Relaxed structures: Pnma NdRhO3(011) on C2/m Ga2O3(100)

1 cell of NdRhO3(011) on 3 of Ga2O3(100), with [100] along [001]; the film is strained by −0.3% and −3.3% in the plane and +2.4% along its normal. The learned potential PET-MAD placed the film on the substrate, for up to three pairs of terminations. DFT then relaxed up to 6 Å on each side of the interface, with the rest of the substrate held and the rest of the film rigid, and the same atoms of each slab alone.

The interface (48 Ga, 20 Nd, 132 O and 20 Rh atoms), relaxed in r2SCAN+rVV10:
220
Lattice="0 5.807 0 -9.119 0 0 0 0 60.48" pbc="T T F"
O -7.601 1.219 7.527
O -4.562 1.219 7.527
O -1.522 1.219 7.527
O -7.599 4.522 7.546
O -4.56 4.522 7.546
O -1.52 4.522 7.546
Ga -6.081 5.777 7.804
Ga -3.042 5.777 7.804
Ga -0.002 5.777 7.804
Ga -7.6 2.866 8.405
Ga -4.56 2.866 8.405
Ga -1.52 2.866 8.405
O -6.08 2.854 9.467
O -3.04 2.854 9.467
O -0.001 2.854 9.467
O -6.079 5.8 9.695
O -3.04 5.8 9.695
O 0 5.8 9.695
Ga -7.599 5.769 10.71
Ga -4.559 5.769 10.71
Ga -1.52 5.769 10.71
Ga -6.081 2.958 11.415
Ga -3.042 2.958 11.415
Ga -0.002 2.958 11.415
O -7.6 1.573 11.62
O -4.561 1.573 11.62
O -1.521 1.573 11.62
O -7.601 4.153 11.55
O -4.561 4.153 11.55
O -1.522 4.153 11.55
O -6.079 2.749 13.439
O -3.04 2.749 13.439
O 0 2.749 13.439
O -6.079 0.141 13.527
O -3.04 0.141 13.527
O 0 0.141 13.527
Ga -7.599 1.353 13.607
Ga -4.559 1.353 13.607
Ga -1.52 1.353 13.607
Ga -6.079 4.341 14.415
Ga -3.04 4.341 14.415
Ga 0 4.341 14.415
O -7.599 1.485 15.537
O -4.559 1.485 15.537
O -1.52 1.485 15.537
O -7.599 4.299 15.454
O -4.559 4.299 15.454
O -1.52 4.299 15.454
Ga -6.079 1.442 16.576
Ga -3.04 1.442 16.576
Ga 0 1.442 16.576
Ga -7.599 4.431 17.384
Ga -4.559 4.431 17.384
Ga -1.52 4.431 17.384
O -6.079 5.643 17.464
O -3.04 5.643 17.464
O 0 5.643 17.464
O -6.079 3.035 17.552
O -3.04 3.035 17.552
O 0 3.035 17.552
O -7.599 4.206 19.38
O -4.559 4.206 19.38
O -1.52 4.206 19.38
O -7.599 1.599 19.468
O -4.559 1.599 19.468
O -1.52 1.599 19.468
Ga -6.079 2.811 19.548
Ga -3.04 2.811 19.548
Ga 0 2.811 19.548
Ga -7.599 5.799 20.356
Ga -4.559 5.799 20.356
Ga -1.52 5.799 20.356
O -6.079 5.756 21.395
O -3.04 5.756 21.395
O 0 5.756 21.395
O -6.079 2.943 21.479
O -3.04 2.943 21.479
O 0 2.943 21.479
Ga -7.599 2.9 22.517
Ga -4.559 2.9 22.517
Ga -1.52 2.9 22.517
Ga -6.079 0.081 23.325
Ga -3.04 0.081 23.325
Ga 0 0.081 23.325
O -7.599 1.293 23.405
O -4.559 1.293 23.405
O -1.52 1.293 23.405
O -7.599 4.492 23.493
O -4.559 4.492 23.493
O -1.52 4.492 23.493
O -9.1 5.667 25.314
O -6.077 5.674 25.334
O -3.058 5.658 25.302
O -3.057 3.04 25.39
O -9.108 3.088 25.409
O -6.079 3.057 25.444
Ga -7.586 4.282 25.493
Ga -4.557 4.261 25.479
Ga -1.544 4.259 25.477
Ga -9.091 1.467 26.238
Ga -6.019 1.45 26.349
Ga -3.105 1.437 26.296
O -1.519 1.378 27.21
O -7.589 1.425 27.325
O -4.546 1.399 27.424
O -7.598 4.421 27.45
O -4.544 4.394 27.409
O -1.576 4.397 27.389
Ga -0.05 4.423 28.4
Ga -6.043 4.463 28.439
Ga -3.069 4.321 28.479
Ga -1.542 1.512 29.072
Ga -7.567 1.82 29.172
O -0.095 2.747 29.152
O -3.001 2.704 29.378
O -6.039 2.889 29.447
O -6.029 0.144 29.492
O -2.906 0.11 29.482
O -0.252 0.073 29.536
Ga -4.444 1.332 29.71
Rh -7.752 0.229 30.885
O -4.136 4.478 31.525
O -4.506 1.504 31.627
O -8.562 3.816 31.552
Nd -1.743 5.001 31.623
Nd -6.143 3.253 31.873
O -0.012 0.871 32.139
O -1.913 2.828 32.204
O -6.561 5.636 32.353
Rh -4.712 5.723 32.876
Rh -0.137 2.68 32.977
O -2.791 0.038 33.55
O -7.364 2.491 33.684
Nd -3.14 2.36 34.042
O -4.949 3.93 34.039
O -0.385 4.409 34.11
Nd -7.826 0.246 34.262
O -5.246 1.037 34.582
O -0.775 1.59 34.657
Rh -6.142 2.727 35.242
Rh -1.628 5.643 35.217
O -2.506 3.851 35.83
O -7.032 4.501 35.854
Nd -0.002 3.168 36.244
Nd -4.568 5.22 36.19
O -2.84 0.968 36.435
O -7.381 1.569 36.426
O -4.962 2.931 36.822
O -0.378 5.51 36.819
Rh -3.067 2.722 37.472
Rh -7.625 5.625 37.471
O -1.17 2.523 38.121
O -5.752 5.752 38.125
O -7.869 3.857 38.524
O -3.329 4.423 38.568
Nd -1.598 0.222 38.706
Nd -6.114 2.305 38.701
O -8.235 0.937 39.114
O -3.678 1.567 39.092
Rh -9.089 2.722 39.727
Rh -4.531 5.625 39.727
O -0.83 4.507 40.338
O -5.381 3.873 40.361
Nd -7.461 5.224 40.741
Nd -2.944 3.141 40.751
O -5.736 1.023 40.887
O -1.196 1.585 40.925
O -7.89 2.931 41.331
O -3.306 5.51 41.328
Rh -5.995 2.722 41.981
Rh -1.434 5.625 41.98
O -4.097 2.523 42.63
O -8.68 5.752 42.634
O -1.678 3.857 43.033
O -6.256 4.423 43.077
Nd -4.526 0.222 43.215
Nd -9.042 2.305 43.21
O -2.043 0.937 43.623
O -6.606 1.567 43.601
Rh -2.898 2.722 44.236
Rh -7.459 5.625 44.236
O -3.758 4.507 44.847
O -8.309 3.873 44.87
Nd -5.871 3.141 45.26
Nd -1.269 5.224 45.25
O -8.663 1.023 45.396
O -4.123 1.585 45.434
O -1.699 2.931 45.84
O -6.233 5.51 45.837
Rh -8.923 2.722 46.49
Rh -4.361 5.625 46.489
O -7.025 2.523 47.139
O -2.489 5.752 47.143
O -4.606 3.857 47.542
O -0.065 4.423 47.586
Nd -7.407 0.176 47.788
Nd -2.879 2.291 47.76
O -0.418 1.539 48.094
O -4.962 0.922 48.153
Rh -5.828 2.715 48.784
Rh -1.304 5.583 48.79
O -2.171 3.845 49.403
O -6.718 4.456 49.572
Nd -8.796 3.112 49.711
O -7.083 1.509 49.878
O -2.489 0.874 50.015
Nd -4.344 5.23 50.032
O -4.627 2.8 50.424
O -0.122 5.391 50.468
Rh -2.675 2.688 51.053
Rh -7.323 5.792 51.244
O -0.834 2.298 51.637
O -5.489 0.155 51.925
O -3.107 4.324 52.058
Nd -1.445 0.041 52.32
Nd -5.335 2.29 52.522
O -3.21 1.564 52.635
Rh -8.505 2.937 52.732
O -7.676 4.519 52.697
O -7.854 1.167 52.787

The strained slab of Pnma NdRhO3(011) alone (20 Nd, 60 O and 20 Rh atoms), relaxed in r2SCAN+rVV10:
100
Lattice="0 5.807 0 -9.119 0 0 0 0 35.84" pbc="T T F"
O -8.96 4.212 7.226
Rh -8.175 0.107 7.269
O -8.911 1.725 7.297
O -4.391 4.584 7.264
Nd -2.259 5.151 7.536
Nd -6.032 3.057 7.747
O -4.454 1.514 7.98
O -2.087 3.063 8.174
O -6.754 5.296 8.402
Rh -0.21 2.946 8.763
Rh -4.888 5.661 8.927
O -7.412 2.514 9.491
O -2.921 5.775 9.561
O -5.016 3.812 9.922
Nd -3.216 2.298 10.033
O -0.395 4.484 10.071
Nd -7.856 0.316 10.32
O -0.782 1.639 10.43
O -5.379 0.957 10.602
Rh -6.224 2.725 11.154
Rh -1.667 5.665 11.153
O -2.533 3.879 11.772
O -7.076 4.495 11.789
Nd -0.079 3.184 12.175
Nd -4.613 5.192 12.168
O -2.905 0.99 12.353
O -7.467 1.608 12.403
O -5.023 2.939 12.761
O -0.438 5.518 12.759
Rh -3.128 2.73 13.411
Rh -7.685 5.634 13.411
O -1.23 2.532 14.061
O -5.813 5.76 14.064
O -7.93 3.865 14.464
O -3.389 4.431 14.507
Nd -1.659 0.23 14.646
Nd -6.174 2.313 14.64
O -3.739 1.575 15.032
O -8.295 0.945 15.053
Rh -0.031 2.73 15.666
Rh -4.591 5.633 15.666
O -5.441 3.882 16.301
O -0.89 4.516 16.278
Nd -3.004 3.149 16.69
Nd -7.521 5.232 16.68
O -5.796 1.031 16.826
O -1.256 1.593 16.864
O -7.95 2.939 17.27
O -3.366 5.518 17.268
Rh -6.055 2.73 17.92
Rh -1.494 5.634 17.92
O -4.158 2.532 18.57
O -8.74 5.76 18.573
O -1.738 3.865 18.973
O -6.317 4.431 19.016
Nd -9.102 2.313 19.149
Nd -4.586 0.23 19.155
O -6.666 1.575 19.541
O -2.104 0.945 19.563
Rh -2.958 2.73 20.175
Rh -7.519 5.633 20.175
O -8.369 3.882 20.81
O -3.818 4.516 20.787
Nd -5.932 3.149 21.199
Nd -1.33 5.232 21.189
O -8.724 1.031 21.335
O -4.184 1.593 21.373
O -1.759 2.939 21.779
O -6.293 5.518 21.777
Rh -8.983 2.73 22.429
Rh -4.421 5.634 22.429
O -7.085 2.532 23.079
O -2.549 5.76 23.082
O -4.666 3.865 23.482
O -0.125 4.431 23.525
Nd -7.468 0.185 23.727
Nd -2.94 2.299 23.699
O -0.478 1.547 24.034
O -5.022 0.93 24.092
Rh -5.888 2.723 24.724
Rh -1.364 5.592 24.73
O -2.231 3.853 25.343
O -6.778 4.465 25.511
Nd -8.856 3.12 25.651
O -7.144 1.517 25.818
O -2.549 0.882 25.954
Nd -4.405 5.238 25.972
O -4.687 2.808 26.364
O -0.183 5.399 26.407
Rh -2.735 2.696 26.992
Rh -7.384 5.801 27.184
O -0.894 2.306 27.576
O -5.549 0.164 27.864
O -3.167 4.332 27.997
Nd -1.505 0.049 28.26
Nd -5.395 2.298 28.461
O -3.271 1.572 28.575
O -7.736 4.527 28.636
O -7.914 1.175 28.727
Rh -8.566 2.945 28.671

The interface (48 Ga, 20 Nd, 132 O and 20 Rh atoms), relaxed in r2SCAN+rVV10:
220
Lattice="0 5.807 0 -9.119 0 0 0 0 60.48" pbc="T T F"
O -7.601 1.219 7.5
O -4.562 1.219 7.5
O -1.522 1.219 7.5
O -7.599 4.522 7.519
O -4.56 4.522 7.519
O -1.52 4.522 7.519
Ga -6.081 5.777 7.777
Ga -3.042 5.777 7.777
Ga -0.002 5.777 7.777
Ga -7.6 2.866 8.378
Ga -4.56 2.866 8.378
Ga -1.52 2.866 8.378
O -6.08 2.854 9.44
O -3.04 2.854 9.44
O -0.001 2.854 9.44
O -6.079 5.8 9.668
O -3.04 5.8 9.668
O 0 5.8 9.668
Ga -7.599 5.769 10.683
Ga -4.559 5.769 10.683
Ga -1.52 5.769 10.683
Ga -6.081 2.958 11.389
Ga -3.042 2.958 11.389
Ga -0.002 2.958 11.389
O -7.601 4.153 11.524
O -4.561 4.153 11.524
O -1.522 4.153 11.524
O -7.6 1.573 11.593
O -4.561 1.573 11.593
O -1.521 1.573 11.593
O -6.079 2.749 13.412
O -3.04 2.749 13.412
O 0 2.749 13.412
O -6.079 0.141 13.5
O -3.04 0.141 13.5
O 0 0.141 13.5
Ga -7.599 1.353 13.58
Ga -4.559 1.353 13.58
Ga -1.52 1.353 13.58
Ga -6.079 4.341 14.388
Ga -3.04 4.341 14.388
Ga 0 4.341 14.388
O -7.599 4.299 15.427
O -4.559 4.299 15.427
O -1.52 4.299 15.427
O -7.599 1.485 15.51
O -4.559 1.485 15.51
O -1.52 1.485 15.51
Ga -6.079 1.442 16.549
Ga -3.04 1.442 16.549
Ga 0 1.442 16.549
Ga -7.599 4.431 17.357
Ga -4.559 4.431 17.357
Ga -1.52 4.431 17.357
O -6.079 5.643 17.437
O -3.04 5.643 17.437
O 0 5.643 17.437
O -6.079 3.035 17.525
O -3.04 3.035 17.525
O 0 3.035 17.525
O -7.599 1.599 19.441
O -4.559 1.599 19.441
O -1.52 1.599 19.441
O -7.599 4.206 19.353
O -4.559 4.206 19.353
O -1.52 4.206 19.353
Ga -6.079 2.811 19.521
Ga -3.04 2.811 19.521
Ga 0 2.811 19.521
Ga -7.599 5.799 20.329
Ga -4.559 5.799 20.329
Ga -1.52 5.799 20.329
O -6.079 5.756 21.368
O -3.04 5.756 21.368
O 0 5.756 21.368
O -6.079 2.943 21.452
O -3.04 2.943 21.452
O 0 2.943 21.452
Ga -7.599 2.9 22.491
Ga -4.559 2.9 22.491
Ga -1.52 2.9 22.491
Ga -6.079 0.081 23.298
Ga -3.04 0.081 23.298
Ga 0 0.081 23.298
O -7.599 1.293 23.378
O -4.559 1.293 23.378
O -1.52 1.293 23.378
O -7.599 4.492 23.466
O -4.559 4.492 23.466
O -1.52 4.492 23.466
O -9.113 5.673 25.309
O -6.079 5.653 25.277
O -3.038 5.658 25.287
O -9.112 3.047 25.405
O -6.078 3.046 25.359
O -3.041 3.052 25.379
Ga -1.516 4.258 25.442
Ga -7.594 4.258 25.454
Ga -4.563 4.256 25.459
Ga -6.097 1.437 26.228
Ga -2.979 1.443 26.261
Ga -0.023 1.452 26.334
O -4.553 1.392 27.227
O -7.578 1.397 27.315
O -1.528 1.411 27.371
O -7.548 4.379 27.381
O -4.597 4.383 27.402
O -1.538 4.381 27.352
Ga -9.115 4.384 28.337
Ga -3.049 4.358 28.378
Ga -6.08 4.327 28.494
Ga -4.452 1.369 29.08
Ga -7.649 1.562 29.242
O -9.096 2.761 29.185
O -3.114 2.762 29.331
O -2.993 0.108 29.412
O -0.045 0.061 29.448
O -6.075 0.177 29.412
O -5.998 2.684 29.426
Ga -1.507 1.587 29.52
Rh -7.57 5.108 30.783
O -7.803 1.257 31.29
O -1.479 2.098 31.348
O -6.157 4.456 31.849
Nd -1.964 4.596 31.794
O -3.762 0.475 32.04
Nd -5.68 2.204 31.977
O -8.759 4.082 31.997
O -3.725 3.325 32.459
Rh -9.104 2.118 32.68
Rh -4.718 4.909 33.143
O -0.945 0.277 33.439
O -5.72 0.753 33.702
Nd -2.907 1.645 33.944
Nd -7.713 5.207 33.877
O -1.206 3.211 33.969
O -5.93 3.643 34.242
O -7.996 1.763 34.445
O -3.393 5.186 34.605
Rh -1.481 4.903 35.149
Rh -6.147 1.932 35.25
O -8.713 4.655 35.839
O -4.202 2.144 35.857
O -6.275 0.224 36.344
O -1.699 0.81 36.262
Nd -9.083 2.386 36.408
Nd -4.578 4.437 36.436
O -6.655 3.091 36.836
O -2.099 3.721 36.814
Rh -2.951 1.973 37.449
Rh -7.51 4.876 37.449
O -3.801 0.221 38.083
O -8.37 0.855 38.06
Nd -5.881 1.571 38.463
Nd -1.364 5.295 38.473
O -4.156 3.177 38.609
O -8.735 3.739 38.647
O -1.726 1.857 39.05
O -6.31 5.085 39.053
Rh -8.973 1.973 39.702
Rh -4.415 4.876 39.703
O -7.1 2.099 40.356
O -2.518 4.678 40.352
O -0.098 0.204 40.755
O -4.677 0.77 40.799
Nd -2.946 2.376 40.937
Nd -7.462 4.459 40.931
O -0.464 3.091 41.345
O -5.026 3.721 41.323
Rh -5.879 1.973 41.958
Rh -1.319 4.876 41.958
O -6.729 0.221 42.592
O -2.178 0.855 42.569
Nd -8.809 1.571 42.972
Nd -4.292 5.295 42.982
O -7.084 3.177 43.118
O -2.544 3.739 43.156
O -4.654 1.857 43.559
O -0.119 5.085 43.562
Rh -2.781 1.973 44.211
Rh -7.343 4.876 44.212
O -0.909 2.099 44.865
O -5.445 4.678 44.861
O -3.026 0.204 45.264
O -7.604 0.77 45.308
Nd -5.874 2.376 45.446
Nd -1.271 4.459 45.441
O -7.954 3.721 45.832
O -3.391 3.091 45.854
Rh -8.807 1.973 46.467
Rh -4.246 4.876 46.467
O -0.537 0.221 47.101
O -5.106 0.855 47.078
Nd -2.617 1.571 47.481
Nd -7.219 5.295 47.491
O -0.871 3.129 47.686
O -5.464 3.736 47.652
O -7.513 1.829 47.999
O -3.052 5.066 48.098
Rh -1.124 4.884 48.745
Rh -5.648 2.018 48.761
O -3.759 2.221 49.437
O -8.388 4.716 49.451
O -6.002 0.315 49.836
O -1.31 0.721 49.9
Nd -8.703 2.333 49.878
Nd -4.231 4.567 50.185
O -6.309 3.104 50.446
O -1.627 3.804 50.394
Rh -2.525 2.013 51.026
Rh -7.191 4.987 51.132
O -8.21 0.795 51.73
O -3.376 0.409 51.753
O -3.664 3.18 52.096
Nd -1.234 5.264 52.138
Nd -5.419 1.625 52.178
O -5.71 5.201 52.341
O -1.365 1.794 52.698
O -8.088 4.095 52.67
Rh -8.688 2.385 52.825

The strained slab of Pnma NdRhO3(011) alone (20 Nd, 60 O and 20 Rh atoms), relaxed in r2SCAN+rVV10:
100
Lattice="0 5.807 0 -9.119 0 0 0 0 35.84" pbc="T T F"
Rh -7.613 5.099 7.149
O -5.899 4.394 7.273
O -7.996 1.124 7.391
Nd -5.508 1.775 7.531
O -1.483 2.154 7.604
O -3.72 0.214 7.733
Nd -1.865 4.352 8.001
O -3.868 3.115 8.285
O -8.591 3.899 8.324
Rh -9.103 2.006 8.842
Rh -4.786 4.746 8.894
O -0.904 0.177 9.519
O -5.6 0.802 9.513
Nd -2.952 1.486 9.79
O -1.28 3.089 10.094
Nd -7.628 5.255 10.091
O -5.892 3.705 10.256
O -3.427 5.037 10.402
O -7.953 1.753 10.543
Rh -6.08 1.932 11.175
Rh -1.537 4.82 11.161
O -4.132 2.098 11.773
O -8.804 4.595 11.892
O -6.272 0.17 12.252
O -1.731 0.729 12.255
Nd -0.019 2.323 12.43
Nd -4.542 4.383 12.363
O -6.657 3.027 12.811
O -2.101 3.658 12.789
Rh -2.953 1.909 13.424
Rh -7.512 4.812 13.424
O -8.372 0.791 14.035
O -3.803 0.157 14.058
Nd -5.883 1.508 14.438
Nd -1.366 5.232 14.448
O -4.158 3.114 14.584
O -8.737 3.676 14.622
O -1.728 1.793 15.025
O -6.312 5.021 15.028
Rh -8.975 1.909 15.677
Rh -4.418 4.813 15.678
O -7.102 2.035 16.331
O -2.52 4.614 16.327
O -0.101 0.141 16.73
O -4.679 0.706 16.774
Nd -2.949 2.312 16.913
Nd -7.464 4.396 16.907
O -0.466 3.027 17.32
O -5.028 3.658 17.298
Rh -5.881 1.909 17.933
Rh -1.321 4.812 17.933
O -2.18 0.791 18.544
O -6.731 0.157 18.567
Nd -8.811 1.508 18.947
Nd -4.294 5.232 18.957
O -7.086 3.114 19.093
O -2.546 3.676 19.131
O -4.656 1.793 19.534
O -0.121 5.021 19.537
Rh -2.784 1.909 20.186
Rh -7.345 4.813 20.187
O -0.911 2.035 20.84
O -5.447 4.614 20.836
O -3.028 0.141 21.239
O -7.606 0.706 21.283
Nd -5.876 2.312 21.422
Nd -1.273 4.396 21.416
O -3.394 3.027 21.829
O -7.956 3.658 21.807
Rh -8.809 1.909 22.442
Rh -4.248 4.812 22.442
O -0.54 0.157 23.076
O -5.108 0.791 23.053
Nd -2.619 1.508 23.456
Nd -7.221 5.232 23.466
O -5.466 3.673 23.627
O -0.873 3.065 23.661
O -7.515 1.765 23.975
O -3.054 5.003 24.073
Rh -5.65 1.955 24.736
Rh -1.126 4.821 24.72
O -3.761 2.157 25.412
O -8.39 4.653 25.426
O -6.004 0.251 25.812
O -1.312 0.658 25.875
Nd -8.705 2.27 25.853
Nd -4.233 4.503 26.16
O -6.311 3.04 26.421
O -1.629 3.74 26.369
Rh -2.527 1.95 27.001
Rh -7.193 4.924 27.108
O -3.378 0.345 27.728
O -8.212 0.732 27.706
O -3.666 3.117 28.071
Nd -1.236 5.201 28.113
Nd -5.421 1.562 28.153
O -5.712 5.137 28.316
O -8.09 4.031 28.645
O -1.367 1.73 28.673
Rh -8.69 2.321 28.8

The interface (48 Ga, 20 Nd, 132 O and 20 Rh atoms), relaxed in r2SCAN+rVV10:
220
Lattice="0 5.807 0 -9.119 0 0 0 0 60.48" pbc="T T F"
O -7.601 1.219 6.662
O -4.562 1.219 6.662
O -1.522 1.219 6.662
O -7.599 4.522 6.681
O -4.56 4.522 6.681
O -1.52 4.522 6.681
Ga -6.081 5.777 6.939
Ga -3.042 5.777 6.939
Ga -0.002 5.777 6.939
Ga -7.6 2.866 7.54
Ga -4.56 2.866 7.54
Ga -1.52 2.866 7.54
O -6.08 2.854 8.602
O -3.04 2.854 8.602
O -0.001 2.854 8.602
O -6.079 5.8 8.83
O -3.04 5.8 8.83
O 0 5.8 8.83
Ga -7.599 5.769 9.845
Ga -4.559 5.769 9.845
Ga -1.52 5.769 9.845
Ga -6.081 2.958 10.551
Ga -3.042 2.958 10.551
Ga -0.002 2.958 10.551
O -7.601 4.153 10.686
O -4.561 4.153 10.686
O -1.522 4.153 10.686
O -7.6 1.573 10.755
O -4.561 1.573 10.755
O -1.521 1.573 10.755
O -6.079 2.749 12.574
O -3.04 2.749 12.574
O 0 2.749 12.574
O -6.079 0.141 12.662
O -3.04 0.141 12.662
O 0 0.141 12.662
Ga -7.599 1.353 12.742
Ga -4.559 1.353 12.742
Ga -1.52 1.353 12.742
Ga -6.079 4.341 13.55
Ga -3.04 4.341 13.55
Ga 0 4.341 13.55
O -7.599 4.299 14.589
O -4.559 4.299 14.589
O -1.52 4.299 14.589
O -7.599 1.485 14.672
O -4.559 1.485 14.672
O -1.52 1.485 14.672
Ga -6.079 1.442 15.711
Ga -3.04 1.442 15.711
Ga 0 1.442 15.711
Ga -7.599 4.431 16.519
Ga -4.559 4.431 16.519
Ga -1.52 4.431 16.519
O -6.079 5.643 16.599
O -3.04 5.643 16.599
O 0 5.643 16.599
O -6.079 3.035 16.687
O -3.04 3.035 16.687
O 0 3.035 16.687
O -7.599 4.206 18.515
O -4.559 4.206 18.515
O -1.52 4.206 18.515
O -7.599 1.599 18.603
O -4.559 1.599 18.603
O -1.52 1.599 18.603
Ga -6.079 2.811 18.683
Ga -3.04 2.811 18.683
Ga 0 2.811 18.683
Ga -7.599 5.799 19.491
Ga -4.559 5.799 19.491
Ga -1.52 5.799 19.491
O -6.079 5.756 20.53
O -3.04 5.756 20.53
O 0 5.756 20.53
O -6.079 2.943 20.614
O -3.04 2.943 20.614
O 0 2.943 20.614
Ga -7.599 2.9 21.652
Ga -4.559 2.9 21.652
Ga -1.52 2.9 21.652
Ga -6.079 0.081 22.46
Ga -3.04 0.081 22.46
Ga 0 0.081 22.46
O -7.599 1.293 22.54
O -4.559 1.293 22.54
O -1.52 1.293 22.54
O -7.599 4.492 22.628
O -4.559 4.492 22.628
O -1.52 4.492 22.628
O -9.113 5.657 24.433
O -9.114 3.059 24.502
O -6.072 3.061 24.539
O -6.078 5.674 24.458
O -3.05 5.668 24.461
O -3.054 3.064 24.565
Ga -7.596 4.264 24.613
Ga -4.566 4.28 24.638
Ga -1.519 4.259 24.611
Ga -9.102 1.45 25.362
Ga -6.08 1.462 25.43
Ga -3.06 1.452 25.436
O -7.614 1.445 26.435
O -1.495 1.407 26.391
O -4.575 1.393 26.487
O -7.605 4.401 26.533
O -1.491 4.386 26.527
O -4.582 4.385 26.583
Ga -3.021 4.31 27.562
Ga -9.107 4.398 27.573
Ga -6.112 4.41 27.622
Ga -1.505 1.385 28.282
Ga -7.603 1.464 28.367
Ga -4.617 1.585 28.409
O -2.943 2.675 28.351
O -6.183 2.766 28.448
O -9.092 0.211 28.494
O -2.973 0.043 28.562
O -0.005 2.819 28.633
O -6.175 0.136 28.67
O -4.453 1.617 30.229
Rh -2.693 0.803 30.574
Nd -0.298 3.382 31.055
O -7.553 1.703 31.273
O -0.98 5.666 31.305
Nd -5.769 0.168 31.427
O -3.57 4.975 31.353
O -2.361 2.343 31.627
O -7.617 4.536 31.82
Rh -8.551 0.394 32.518
Rh -3.717 3.445 32.506
O -4.743 1.64 33.073
O -0.167 2.257 33.154
Nd -2.216 0.792 33.517
Nd -6.86 2.977 33.461
O -5.123 4.59 33.538
O -0.479 5.14 33.923
O -7.194 0.699 34.017
O -2.719 3.103 34.17
Rh -5.317 0.474 34.693
Rh -0.819 3.351 34.752
O -3.433 0.221 35.383
O -8.024 3.51 35.401
O -0.993 1.595 35.821
O -5.546 2.187 35.82
Nd -8.362 0.032 35.941
Nd -3.863 3.801 36.05
O -1.371 4.473 36.383
O -5.934 5.104 36.361
Rh -2.226 0.452 36.996
Rh -6.786 3.355 36.996
O -7.636 1.603 37.63
O -3.086 2.237 37.607
Nd -5.199 0.871 38.02
Nd -0.597 2.954 38.01
O -7.991 4.56 38.156
O -3.451 5.122 38.194
O -1.026 0.66 38.6
O -5.561 3.24 38.597
Rh -3.689 3.355 39.249
Rh -8.251 0.452 39.25
O -6.353 0.253 39.9
O -1.816 3.482 39.903
O -3.933 1.587 40.302
O -8.512 2.152 40.346
Nd -2.178 0.035 40.479
Nd -6.782 3.759 40.485
O -4.299 4.473 40.892
O -8.861 5.104 40.87
Rh -5.154 0.452 41.505
Rh -0.595 3.355 41.505
O -1.445 1.603 42.139
O -6.013 2.237 42.116
Nd -8.127 0.871 42.529
Nd -3.525 2.954 42.519
O -1.8 4.56 42.665
O -6.379 5.122 42.703
O -3.954 0.66 43.109
O -8.489 3.24 43.106
Rh -2.059 0.452 43.759
Rh -6.617 3.355 43.758
O -0.161 0.253 44.408
O -4.744 3.482 44.412
O -6.861 1.587 44.811
O -2.32 2.152 44.855
Nd -5.106 0.035 44.988
Nd -0.59 3.759 44.994
O -7.226 4.473 45.401
O -2.67 5.104 45.379
Rh -8.081 0.452 46.014
Rh -3.523 3.355 46.014
O -4.373 1.603 46.648
O -8.941 2.237 46.625
Nd -1.935 0.871 47.038
Nd -6.452 2.954 47.028
O -0.184 5.116 47.245
O -4.705 4.5 47.252
O -6.828 0.625 47.603
O -2.316 3.184 47.64
Rh -4.931 0.451 48.306
Rh -0.419 3.372 48.339
O -3.057 0.226 48.949
O -7.636 3.608 48.953
O -5.216 2.109 49.456
Nd -8.049 0.165 49.551
O -0.723 1.737 49.615
Nd -3.485 3.666 49.599
O -5.494 5.196 49.941
O -1.003 4.503 49.993
Rh -2.006 0.427 50.648
Rh -6.411 3.434 50.563
O -7.328 1.791 51.296
O -3.086 1.912 51.379
O -7.524 4.731 51.603
Nd -0.086 3.138 51.73
Nd -5.25 0.827 51.817
O -3.176 5.186 51.875
O -5.107 3.231 52.11
Rh -3.062 3.433 52.599
O -1.545 3.11 53.555

The strained slab of Pnma NdRhO3(011) alone (20 Nd, 60 O and 20 Rh atoms), relaxed in r2SCAN+rVV10:
100
Lattice="0 5.807 0 -9.119 0 0 0 0 38.4" pbc="T T F"
O -4.475 5.432 7.399
Rh -2.962 0.199 8.251
O -0.907 5.786 8.652
O -2.758 1.987 8.884
Nd -0.793 3.444 9.032
O -7.544 1.437 9.167
Nd -5.937 5.615 9.163
O -7.805 4.285 9.531
O -2.889 4.522 9.592
Rh -3.961 2.974 10.136
Rh -8.72 0.169 10.212
O -4.976 1.235 10.753
O -0.493 1.957 10.805
Nd -2.482 0.477 11.186
Nd -7.067 2.65 11.17
O -5.307 4.235 11.174
O -0.78 4.731 11.426
O -7.46 0.358 11.794
O -2.972 2.769 11.843
Rh -5.561 0.103 12.397
Rh -1.073 3.004 12.435
O -8.287 3.18 13.095
O -3.661 5.676 13.061
O -1.24 1.248 13.497
O -5.786 1.837 13.498
Nd -4.096 3.45 13.733
Nd -8.634 5.482 13.651
O -1.617 4.122 14.073
O -6.179 4.753 14.051
Rh -2.471 0.101 14.686
Rh -7.032 3.004 14.686
O -7.882 1.252 15.32
O -3.331 1.886 15.297
Nd -5.444 0.52 15.71
Nd -0.843 2.603 15.7
O -8.236 4.208 15.846
O -3.696 4.771 15.884
O -1.272 0.309 16.29
O -5.806 2.888 16.287
Rh -8.496 0.101 16.94
Rh -3.934 3.004 16.939
O -2.062 3.131 17.593
O -6.598 5.709 17.589
O -4.179 1.236 17.992
O -8.757 1.801 18.036
Nd -7.027 3.407 18.174
Nd -2.423 5.491 18.169
O -4.544 4.122 18.582
O -9.107 4.753 18.56
Rh -5.399 0.101 19.195
Rh -0.84 3.004 19.195
O -1.69 1.252 19.829
O -6.258 1.886 19.806
Nd -8.372 0.52 20.219
Nd -3.77 2.603 20.209
O -2.045 4.208 20.355
O -6.624 4.771 20.393
O -4.199 0.309 20.799
O -8.734 2.888 20.796
Rh -2.304 0.101 21.449
Rh -6.862 3.004 21.448
O -4.989 3.131 22.102
O -0.407 5.709 22.098
O -7.106 1.236 22.501
O -2.566 1.801 22.545
Nd -0.835 3.407 22.683
Nd -5.351 5.491 22.678
O -7.472 4.122 23.091
O -2.915 4.753 23.069
Rh -8.326 0.101 23.704
Rh -3.768 3.004 23.704
O -4.618 1.252 24.338
O -0.067 1.886 24.315
Nd -2.181 0.52 24.728
Nd -6.698 2.603 24.718
O -4.95 4.149 24.942
O -0.429 4.764 24.935
O -7.073 0.274 25.293
O -2.561 2.833 25.33
Rh -5.177 0.1 25.996
Rh -0.664 3.02 26.029
O -7.881 3.257 26.642
O -3.303 5.682 26.639
O -5.462 1.758 27.146
Nd -8.294 5.621 27.241
O -0.969 1.385 27.305
Nd -3.73 3.314 27.289
O -5.739 4.844 27.631
O -1.248 4.152 27.683
Rh -2.251 0.075 28.338
Rh -6.656 3.083 28.253
O -7.573 1.44 28.986
O -3.331 1.561 29.069
O -7.77 4.38 29.293
Nd -0.331 2.787 29.42
Nd -5.495 0.476 29.506
O -3.422 4.835 29.565
O -5.352 2.88 29.8
Rh -3.308 3.082 30.289
O -1.79 2.758 31.245
